Relaxed crystal structures

Li5Ir3 (Fmmm), relaxed in r2SCAN:
{"group": "Fmmm", "cell": {"a": 5.006, "b": 9.737, "c": 17.717}, "sites": [["Li", "4a", 0, 0, 0], ["Li", "4b", 0, 0, 0.5], ["Li", "16m", 0, 0.1258, 0.1374], ["Li", "16m", 0, 0.144, 0.3786], ["Ir", "8e", 0.25, 0.25, 0], ["Ir", "8f", 0.25, 0.25, 0.25], ["Ir", "8i", 0, 0, 0.2656]]}

Ir3Ga5 (P-4n2), relaxed in r2SCAN:
{"group": "P-4n2", "cell": {"a": 5.828, "c": 14.205}, "sites": [["Ir", "2a", 0, 0, 0], ["Ir", "2c", 0, 0.5, 0.25], ["Ir", "4e", 0, 0, 0.327], ["Ir", "4h", 0, 0.5, 0.5859], ["Ga", "4f", 0.332, 0.168, 0.25], ["Ga", "8i", 0.1494, 0.2721, 0.4468], ["Ga", "8i", 0.1559, 0.8085, 0.153]]}

Nd5Ir3 (P4/ncc), relaxed in r2SCAN:
{"group": "P4/ncc", "origin": 2, "cell": {"a": 11.225, "c": 6.566}, "sites": [["Nd", "4b", 0.75, 0.25, 0], ["Nd", "16g", 0.0427, 0.1592, 0.1119], ["Ir", "4c", 0.25, 0.25, 0.3731], ["Ir", "8f", 0.0965, 0.9035, 0.25]]}

Nd5Ir3 (P4/ncc), relaxed in revTPSS:
{"group": "P4/ncc", "origin": 2, "cell": {"a": 11.154, "c": 6.415}, "sites": [["Nd", "4b", 0.75, 0.25, 0], ["Nd", "16g", 0.041, 0.1605, 0.1242], ["Ir", "4c", 0.25, 0.25, 0.383], ["Ir", "8f", 0.0957, 0.9043, 0.25]]}

Pu5Ir3 (I4/mcm), relaxed in r2SCAN:
{"group": "I4/mcm", "cell": {"a": 10.912, "c": 6.025}, "sites": [["Pu", "4b", 0, 0.5, 0.25], ["Pu", "16k", 0.0865, 0.2173, 0], ["Ir", "4a", 0, 0, 0.25], ["Ir", "8h", 0.155, 0.655, 0]]}

Nd5Ir3 (I4/mcm), relaxed in r2SCAN:
{"group": "I4/mcm", "cell": {"a": 11.34, "c": 6.239}, "sites": [["Nd", "4b", 0, 0.5, 0.25], ["Nd", "16k", 0.0853, 0.2086, 0], ["Ir", "4a", 0, 0, 0.25], ["Ir", "8h", 0.1543, 0.6543, 0]]}

Rh5Ir3 (P4/mmm), relaxed in r2SCAN:
{"group": "P4/mmm", "cell": {"a": 2.697, "c": 15.291}, "sites": [["Rh", "1a", 0, 0, 0], ["Rh", "2g", 0, 0, 0.2489], ["Rh", "2h", 0.5, 0.5, 0.3764], ["Ir", "1b", 0, 0, 0.5], ["Ir", "2h", 0.5, 0.5, 0.1258]]}

Y5Ir3 (P4/ncc), relaxed in r2SCAN:
{"group": "P4/ncc", "origin": 2, "cell": {"a": 10.877, "c": 6.393}, "sites": [["Y", "4b", 0.75, 0.25, 0], ["Y", "16g", 0.0421, 0.1613, 0.1141], ["Ir", "4c", 0.25, 0.25, 0.3665], ["Ir", "8f", 0.0968, 0.9032, 0.25]]}

Ti5Ir3 (P4/mmm), relaxed in r2SCAN:
{"group": "P4/mmm", "cell": {"a": 3.063, "c": 12.916}, "sites": [["Ti", "1a", 0, 0, 0], ["Ti", "2g", 0, 0, 0.2462], ["Ti", "2h", 0.5, 0.5, 0.3771], ["Ir", "1b", 0, 0, 0.5], ["Ir", "2h", 0.5, 0.5, 0.1207]]}

Ru5Ir3 (Pmm2), relaxed in r2SCAN:
{"group": "Pmm2", "cell": {"a": 2.718, "b": 4.298, "c": 9.425}, "sites": [["Ru", "1a", 0, 0, 0], ["Ru", "1a", 0, 0, 0.4924], ["Ru", "1b", 0, 0.5, 0.165], ["Ru", "1c", 0.5, 0, 0.2476], ["Ru", "1d", 0.5, 0.5, 0.41], ["Ir", "1b", 0, 0.5, 0.6605], ["Ir", "1c", 0.5, 0, 0.7458], ["Ir", "1d", 0.5, 0.5, 0.9167]]}

Ir3Si5 (P21/c), relaxed in r2SCAN:
{"group": "P2_1/c", "cell": {"a": 6.427, "b": 14.223, "c": 11.563, "beta": 116.51}, "sites": [["Ir", "4e", 0.0491, 0.2475, 0.2557], ["Ir", "4e", 0.0801, 0.5432, 0.2725], ["Ir", "4e", 0.2332, 0.6642, 0.9941], ["Ir", "4e", 0.236, 0.6662, 0.6329], ["Ir", "4e", 0.4283, 0.0983, 0.1111], ["Ir", "4e", 0.4324, 0.0933, 0.6033], ["Si", "4e", 0.0482, 0.1495, 0.0912], ["Si", "4e", 0.0732, 0.1573, 0.4316], ["Si", "4e", 0.1339, 0.1094, 0.6716], ["Si", "4e", 0.1387, 0.1133, 0.8912], ["Si", "4e", 0.2569, 0.5105, 0.924], ["Si", "4e", 0.2587, 0.5123, 0.7052], ["Si", "4e", 0.328, 0.5566, 0.165], ["Si", "4e", 0.3507, 0.5627, 0.5086], ["Si", "4e", 0.3827, 0.7482, 0.8562], ["Si", "4e", 0.4473, 0.2197, 0.3066]]}

Ir3Al5 (C2/c), relaxed in r2SCAN:
{"group": "C2/c", "cell": {"a": 10.206, "b": 9.126, "c": 5.418, "beta": 112.47}, "sites": [["Ir", "4e", 0, 0.0385, 0.25], ["Ir", "8f", 0.1525, 0.3185, 0.5938], ["Al", "4e", 0, 0.5085, 0.25], ["Al", "8f", 0.1007, 0.2212, 0.0099], ["Al", "8f", 0.2213, 0.0462, 0.6733]]}
